Relaxed structures: C2/m TiO(20-1) on Fm-3m Al(100)

3 cells of TiO(20-1) on 10 of Al(100), with [1-32] along [01-2]; the film is strained by +1.6% and +0.3% in the plane and −0.6% along its normal. The learned potential PET-MAD placed the film on the substrate, for up to three pairs of terminations. DFT then relaxed up to 6 Å on each side of the interface, with the rest of the substrate held and the rest of the film rigid, and the same atoms of each slab alone.

The interface (60 Al, 45 O and 45 Ti atoms), relaxed in r2SCAN+rVV10:
150
Lattice="2.8127 8.4381 0 -8.4381 2.8127 0 0 0 35.84" pbc="T T F"
Al -1.409 1.403 6.52
Al -7.034 4.216 6.52
Al -4.221 4.216 6.52
Al -1.409 4.216 6.52
Al 1.404 4.216 6.52
Al -4.221 7.028 6.52
Al -1.409 7.028 6.52
Al 1.404 7.028 6.52
Al -4.221 9.841 6.52
Al -1.409 9.841 6.52
Al -5.628 2.811 8.55
Al -2.815 2.811 8.55
Al -0.003 2.811 8.55
Al -5.628 5.624 8.55
Al -2.815 5.624 8.55
Al -0.003 5.624 8.55
Al -5.628 8.436 8.55
Al -2.815 8.436 8.55
Al -0.003 8.436 8.55
Al 2.81 8.436 8.55
Al -4.219 1.406 10.564
Al -1.407 1.406 10.564
Al -7.032 4.219 10.564
Al -4.219 4.219 10.564
Al -1.407 4.219 10.564
Al 1.406 4.219 10.564
Al -4.219 7.032 10.564
Al -1.407 7.032 10.564
Al 1.406 7.032 10.564
Al -4.219 9.844 10.564
Al -8.412 2.804 12.54
Al -5.619 2.816 12.531
Al -2.833 2.815 12.549
Al -0.003 2.847 12.546
Al -0.007 5.626 12.534
Al -5.602 5.652 12.54
Al -5.592 8.428 12.544
Al -2.823 8.42 12.541
Al 0.016 8.404 12.545
Al -2.844 5.637 12.552
Al -1.4 1.414 14.457
Al -6.987 4.23 14.514
Al -6.979 7.047 14.543
Al -1.439 9.828 14.527
Al -4.196 4.272 14.605
Al -1.453 4.262 14.575
Al -1.454 7.029 14.562
Al 1.462 6.985 14.559
Al -4.224 9.786 14.586
Al -4.196 7.049 14.741
Al 0.005 0.112 16.41
Al -5.606 2.764 16.446
Al -0.032 2.839 16.377
Al 0.081 8.411 16.375
Al -2.789 2.678 16.456
Al 0.009 5.63 16.45
Al -5.773 5.757 16.641
Al -2.541 8.158 16.92
Al -3.103 5.296 17.058
Al -5.286 8.75 17.053
Ti -5.223 4.179 18.948
Ti -4.226 7.034 18.95
Ti 0.466 2.306 19.043
Ti 1.296 5.106 18.988
Ti -1.32 6.154 18.984
O -2.33 8.02 19.022
Ti -0.468 8.991 18.983
Ti -3.28 9.941 18.978
O -7.088 3.3 19.15
Ti -2.276 3.407 19.107
Ti 2.383 7.947 19.104
O -4.199 2.383 19.232
O -0.508 4.203 19.177
O 0.508 7.075 19.217
O -6.148 6.09 19.251
Ti -1.322 1.473 21
Ti -3.205 5.252 20.979
O -4.345 6.994 21.043
Ti -5.052 8.946 20.982
O 0.431 2.343 21.116
O -2.48 3.248 21.131
O -5.096 4.276 21.07
O 1.464 5.203 21.075
O -1.449 6.131 21.072
O 2.223 7.92 21.135
O -0.403 8.966 21.081
O -3.304 9.834 21.075
Ti -4.365 2.302 21.276
Ti -6.239 6.038 21.285
Ti 0.33 6.984 21.261
O -1.464 1.398 23.108
Ti 0.424 2.346 23.143
Ti -5.224 4.211 23.144
Ti 1.341 5.146 23.142
O -3.33 5.153 23.087
Ti -1.442 6.102 23.129
O -5.208 8.906 23.088
Ti -0.539 8.893 23.144
Ti -3.317 9.85 23.129
O -7.122 3.259 23.205
Ti -2.449 3.256 23.177
O -0.561 4.201 23.203
Ti -4.319 7.004 23.152
O -2.433 7.949 23.2
Ti 2.24 7.937 23.177
Ti -4.246 2.352 25.053
Ti -6.121 6.102 25.053
Ti 0.442 7.039 25.053
O 0.41 2.344 25.183
O -2.437 3.25 25.178
O -5.293 4.172 25.175
O 1.27 5.11 25.175
O -1.465 6.095 25.183
O -4.312 7 25.178
O 2.251 7.938 25.178
O -0.606 8.86 25.175
O -3.34 9.845 25.183
Ti -7.201 3.226 25.306
Ti -0.638 4.164 25.306
Ti -2.513 7.914 25.306
O -4.295 2.331 27.159
Ti -2.42 3.266 27.239
Ti -5.311 4.167 27.244
Ti 1.251 5.105 27.244
O -6.171 6.081 27.159
Ti -4.295 7.017 27.239
O 0.392 7.019 27.159
Ti 2.268 7.954 27.239
Ti -0.624 8.855 27.244
O -1.517 1.374 27.25
Ti 0.41 2.337 27.251
O -3.392 5.125 27.25
Ti -1.466 6.087 27.251
O -5.267 8.875 27.25
Ti -3.341 9.837 27.251
Ti -1.643 1.296 29.209
Ti -7.007 3.325 29.163
Ti -0.444 4.263 29.163
Ti -3.519 5.046 29.209
Ti -2.319 8.013 29.163
Ti -5.394 8.797 29.209
O 0.222 2.24 29.3
O -2.342 3.303 29.311
O -5.239 4.201 29.288
O 1.324 5.139 29.288
O -1.653 5.99 29.3
O -4.217 7.053 29.311
O 2.346 7.991 29.311
O -0.551 8.889 29.288
O -3.528 9.74 29.3

The strained slab of C2/m TiO(20-1) alone (45 O and 45 Ti atoms), relaxed in r2SCAN+rVV10:
90
Lattice="2.8127 8.4381 0 -8.4381 2.8127 0 0 0 24" pbc="T T F"
O -7.008 3.31 6.74
O -0.446 4.248 6.74
O -2.321 7.998 6.74
O -4.128 2.407 6.795
O -6.003 6.157 6.795
O 0.56 7.095 6.795
Ti 0.515 2.384 7.137
Ti -2.253 3.344 7.118
Ti -5.095 4.267 7.096
Ti 1.468 5.205 7.096
Ti -1.36 6.134 7.137
Ti -4.128 7.094 7.118
Ti 2.435 8.032 7.118
Ti -0.407 8.955 7.096
Ti -3.236 9.884 7.137
Ti -1.298 1.478 8.896
Ti -3.173 5.228 8.896
Ti -5.048 8.978 8.896
Ti -4.25 2.346 8.966
Ti -6.125 6.096 8.966
Ti 0.438 7.034 8.966
O 0.507 2.381 9.072
O -2.365 3.288 9.104
O -5.1 4.264 9.068
O 1.463 5.202 9.068
O -1.368 6.131 9.072
O -4.24 7.038 9.104
O 2.323 7.976 9.104
O -0.412 8.952 9.068
O -3.243 9.882 9.072
O -1.395 1.428 11.026
O -3.271 5.179 11.026
O -5.146 8.929 11.026
Ti 0.516 2.386 11.08
Ti -2.385 3.278 11.136
Ti -5.162 4.234 11.097
Ti 1.401 5.171 11.097
Ti -1.359 6.136 11.08
Ti -4.26 7.028 11.136
Ti 2.303 7.965 11.136
Ti -0.474 8.921 11.097
Ti -3.234 9.887 11.08
O -7.052 3.29 11.151
O -0.489 4.228 11.151
O -2.365 7.978 11.151
Ti -4.177 2.381 13.003
Ti -6.052 6.131 13.003
Ti 0.511 7.069 13.003
O 0.479 2.374 13.132
O -2.367 3.279 13.128
O -5.224 4.202 13.125
O 1.339 5.139 13.125
O -1.396 6.124 13.132
O -4.242 7.029 13.128
O 2.321 7.967 13.128
O -0.536 8.889 13.125
O -3.271 9.874 13.132
Ti -7.132 3.256 13.255
Ti -0.569 4.193 13.255
Ti -2.444 7.944 13.255
O -4.226 2.36 15.109
O -6.101 6.11 15.109
O 0.462 7.048 15.109
O -1.448 1.404 15.2
Ti 0.479 2.366 15.201
Ti -2.351 3.296 15.189
Ti -5.242 4.196 15.194
Ti 1.321 5.134 15.194
O -3.323 5.154 15.2
Ti -1.396 6.116 15.201
Ti -4.226 7.046 15.189
Ti 2.337 7.984 15.189
O -5.198 8.904 15.2
Ti -0.555 8.884 15.194
Ti -3.272 9.867 15.201
Ti -6.937 3.354 17.113
Ti -0.374 4.292 17.113
Ti -2.25 8.042 17.113
Ti -1.574 1.325 17.159
O -5.169 4.23 17.238
Ti -3.449 5.076 17.159
O 1.393 5.168 17.238
Ti -5.325 8.826 17.159
O -0.482 8.918 17.238
O 0.291 2.269 17.25
O -2.273 3.333 17.261
O -1.584 6.019 17.25
O -4.148 7.083 17.261
O 2.415 8.02 17.261
O -3.459 9.769 17.25

The interface (60 Al, 45 O and 45 Ti atoms), relaxed in r2SCAN+rVV10:
150
Lattice="2.8127 8.4381 0 -8.4381 2.8127 0 0 0 38.4" pbc="T T F"
Al -1.409 1.403 7.577
Al -7.034 4.216 7.577
Al -4.221 4.216 7.577
Al -1.409 4.216 7.577
Al 1.404 4.216 7.577
Al -4.221 7.028 7.577
Al -1.409 7.028 7.577
Al 1.404 7.028 7.577
Al -4.221 9.841 7.577
Al -1.409 9.841 7.577
Al -5.628 2.811 9.607
Al -2.815 2.811 9.607
Al -0.003 2.811 9.607
Al -5.628 5.624 9.607
Al -2.815 5.624 9.607
Al -0.003 5.624 9.607
Al -5.628 8.436 9.607
Al -2.815 8.436 9.607
Al -0.003 8.436 9.607
Al 2.81 8.436 9.607
Al -4.219 1.406 11.621
Al -1.407 1.406 11.621
Al -7.032 4.219 11.621
Al -4.219 4.219 11.621
Al -1.407 4.219 11.621
Al 1.406 4.219 11.621
Al -4.219 7.032 11.621
Al -1.407 7.032 11.621
Al 1.406 7.032 11.621
Al -4.219 9.844 11.621
Al -8.434 2.819 13.605
Al -5.616 2.829 13.597
Al -2.816 2.815 13.606
Al -0.016 2.817 13.599
Al -5.623 5.633 13.6
Al -2.814 5.625 13.608
Al -0.004 5.615 13.596
Al -5.605 8.433 13.608
Al -2.809 8.433 13.596
Al -0.008 8.42 13.599
Al -1.402 1.412 15.608
Al -7.021 4.207 15.592
Al -4.204 4.228 15.645
Al -7.028 7.022 15.599
Al -1.423 7.027 15.627
Al 1.401 7.049 15.594
Al -4.214 9.839 15.609
Al -1.403 9.836 15.632
Al -1.459 4.269 15.678
Al -4.166 6.98 15.7
Al 0.022 2.803 17.483
Al -5.64 8.457 17.485
Al -8.423 2.822 17.633
Al -5.636 2.796 17.555
Al -2.824 2.812 17.645
Al -5.62 5.625 17.632
Al -0.015 5.627 17.576
Al 0.027 8.425 17.567
Al -2.778 8.406 17.667
Al -2.808 5.6 18.157
Ti -4.58 4.549 20.023
Ti -7.524 5.423 20.04
Ti -0.984 6.596 19.963
Ti -2.957 10.123 20.049
Ti -2.604 0.981 20.146
O -2.785 5.569 20.143
Ti -6.447 8.454 20.147
O -0.877 1.816 20.372
O -3.899 2.63 20.401
O 0.225 4.715 20.435
O -5.786 6.436 20.39
O 0.853 7.382 20.41
O -4.675 9.314 20.387
O -6.407 3.743 20.457
O -1.655 8.485 20.456
O -7.519 5.536 22.232
Ti -2.898 5.501 22.227
O -0.967 6.478 22.167
O -2.838 10.213 22.238
Ti -1.008 1.76 22.345
Ti 0.007 4.62 22.343
Ti -3.743 2.736 22.377
Ti -6.535 3.672 22.399
O -1.873 3.682 22.39
Ti -5.612 6.476 22.35
O -3.738 7.411 22.396
Ti 0.948 7.43 22.378
Ti -1.854 8.372 22.391
Ti -4.775 9.248 22.356
O -5.612 11.176 22.436
Ti -4.749 4.576 24.242
Ti 1.8 5.501 24.246
Ti -0.07 9.262 24.254
O -0.968 1.782 24.41
O -3.662 2.779 24.421
O -6.538 3.678 24.413
O 0.014 4.62 24.385
O -2.849 5.524 24.36
O -5.537 6.522 24.412
O 1.023 7.46 24.428
O -1.854 8.359 24.405
O -4.721 9.272 24.41
Ti -8.318 2.791 24.532
Ti -1.755 3.74 24.512
Ti -3.628 7.466 24.516
Ti -0.881 1.821 26.435
Ti -6.534 3.68 26.421
O -4.643 4.629 26.363
Ti 0.029 4.617 26.421
Ti -2.756 5.571 26.435
O -6.518 8.379 26.363
Ti -1.846 8.368 26.421
Ti -4.631 9.322 26.435
O 0.045 9.317 26.363
Ti -3.661 2.775 26.454
O -7.431 5.576 26.489
Ti -5.536 6.525 26.454
O -0.868 6.514 26.489
Ti 1.027 7.463 26.454
O -2.743 10.264 26.489
O -0.868 1.828 28.469
O -3.699 2.759 28.475
O -6.535 3.681 28.47
O 0.028 4.619 28.47
O -2.743 5.578 28.469
O -5.574 6.509 28.475
O 0.989 7.447 28.475
O -1.848 8.369 28.47
O -4.618 9.328 28.469
Ti -5.512 1.85 28.613
Ti -1.873 3.67 28.557
Ti -7.388 5.601 28.613
Ti -0.825 6.538 28.613
Ti -3.748 7.42 28.557
Ti -5.623 11.171 28.557
Ti -3.689 2.762 30.41
Ti -5.564 6.512 30.41
Ti 0.998 7.449 30.41
Ti -0.921 1.807 30.451
Ti -6.465 3.713 30.468
Ti 0.098 4.651 30.468
Ti -2.796 5.557 30.451
Ti -1.777 8.401 30.468
Ti -4.672 9.307 30.451
O -1.785 3.718 30.775
O -4.659 4.621 30.789
O -3.66 7.468 30.775
O -6.534 8.371 30.789
O 0.029 9.308 30.789
O -5.536 11.219 30.775

The strained slab of C2/m TiO(20-1) alone (45 O and 45 Ti atoms), relaxed in r2SCAN+rVV10:
90
Lattice="2.8127 8.4381 0 -8.4381 2.8127 0 0 0 24" pbc="T T F"
O -6.494 3.701 6.734
O 0.069 4.639 6.736
O -1.807 8.39 6.734
O -0.989 1.766 6.752
O -3.982 2.614 6.76
Ti 0.726 2.621 6.847
O -2.864 5.517 6.752
O -5.858 6.364 6.761
Ti -1.151 6.375 6.847
O 0.705 7.302 6.76
O -4.74 9.267 6.752
Ti -3.026 10.124 6.847
Ti -4.608 4.645 6.932
Ti -6.484 8.395 6.932
Ti 0.079 9.333 6.932
Ti -1.049 1.737 8.792
Ti -3.776 2.718 8.82
O 0.872 2.698 8.828
Ti -6.59 3.654 8.792
Ti -0.026 4.592 8.793
Ti -2.924 5.487 8.792
O -1.003 6.447 8.828
Ti -5.651 6.468 8.82
Ti 0.912 7.405 8.82
Ti -1.902 8.342 8.792
Ti -4.799 9.238 8.792
O -2.878 10.198 8.827
O -1.899 3.656 8.92
O -3.775 7.406 8.92
O -5.65 11.156 8.92
Ti -4.801 4.549 10.725
Ti 1.762 5.487 10.725
Ti -0.113 9.237 10.725
O -1.04 1.741 10.877
O -3.683 2.764 10.876
O -6.575 3.661 10.867
O -0.012 4.599 10.867
O -2.915 5.492 10.877
O -5.558 6.514 10.876
O 1.005 7.452 10.876
O -1.887 8.349 10.867
O -4.79 9.242 10.877
Ti -1.779 3.716 11.036
Ti -3.654 7.466 11.036
Ti -5.529 11.216 11.037
O -4.687 4.607 12.837
O -6.562 8.357 12.837
O 0.001 9.295 12.837
Ti -0.925 1.799 12.909
Ti -3.705 2.753 12.928
Ti -6.578 3.658 12.896
Ti -0.015 4.595 12.896
Ti -2.801 5.549 12.909
Ti -5.58 6.503 12.928
Ti 0.983 7.441 12.928
Ti -1.89 8.346 12.896
Ti -4.676 9.3 12.909
O -7.475 5.554 12.963
O -0.912 6.492 12.963
O -2.787 10.242 12.963
O -0.912 1.806 14.943
O -3.743 2.737 14.949
O -6.579 3.659 14.944
O -0.017 4.597 14.944
O -2.787 5.556 14.943
O -5.618 6.487 14.949
O 0.945 7.425 14.949
O -1.892 8.347 14.944
O -4.662 9.306 14.943
Ti -1.917 3.648 15.031
Ti -3.792 7.398 15.031
Ti 2.771 8.336 15.031
Ti -7.432 5.579 15.088
Ti -0.869 6.516 15.088
Ti -2.744 10.267 15.088
Ti -0.965 1.785 16.925
Ti -3.733 2.74 16.884
Ti -6.509 3.691 16.942
Ti 0.054 4.629 16.942
Ti -2.841 5.535 16.925
Ti -5.609 6.49 16.884
Ti 0.954 7.427 16.884
Ti -1.821 8.379 16.942
Ti -4.716 9.285 16.925
O -1.829 3.696 17.25
O -3.704 7.446 17.25
O -5.58 11.197 17.25
O -4.703 4.599 17.263
O -6.579 8.349 17.263
O -0.016 9.286 17.263
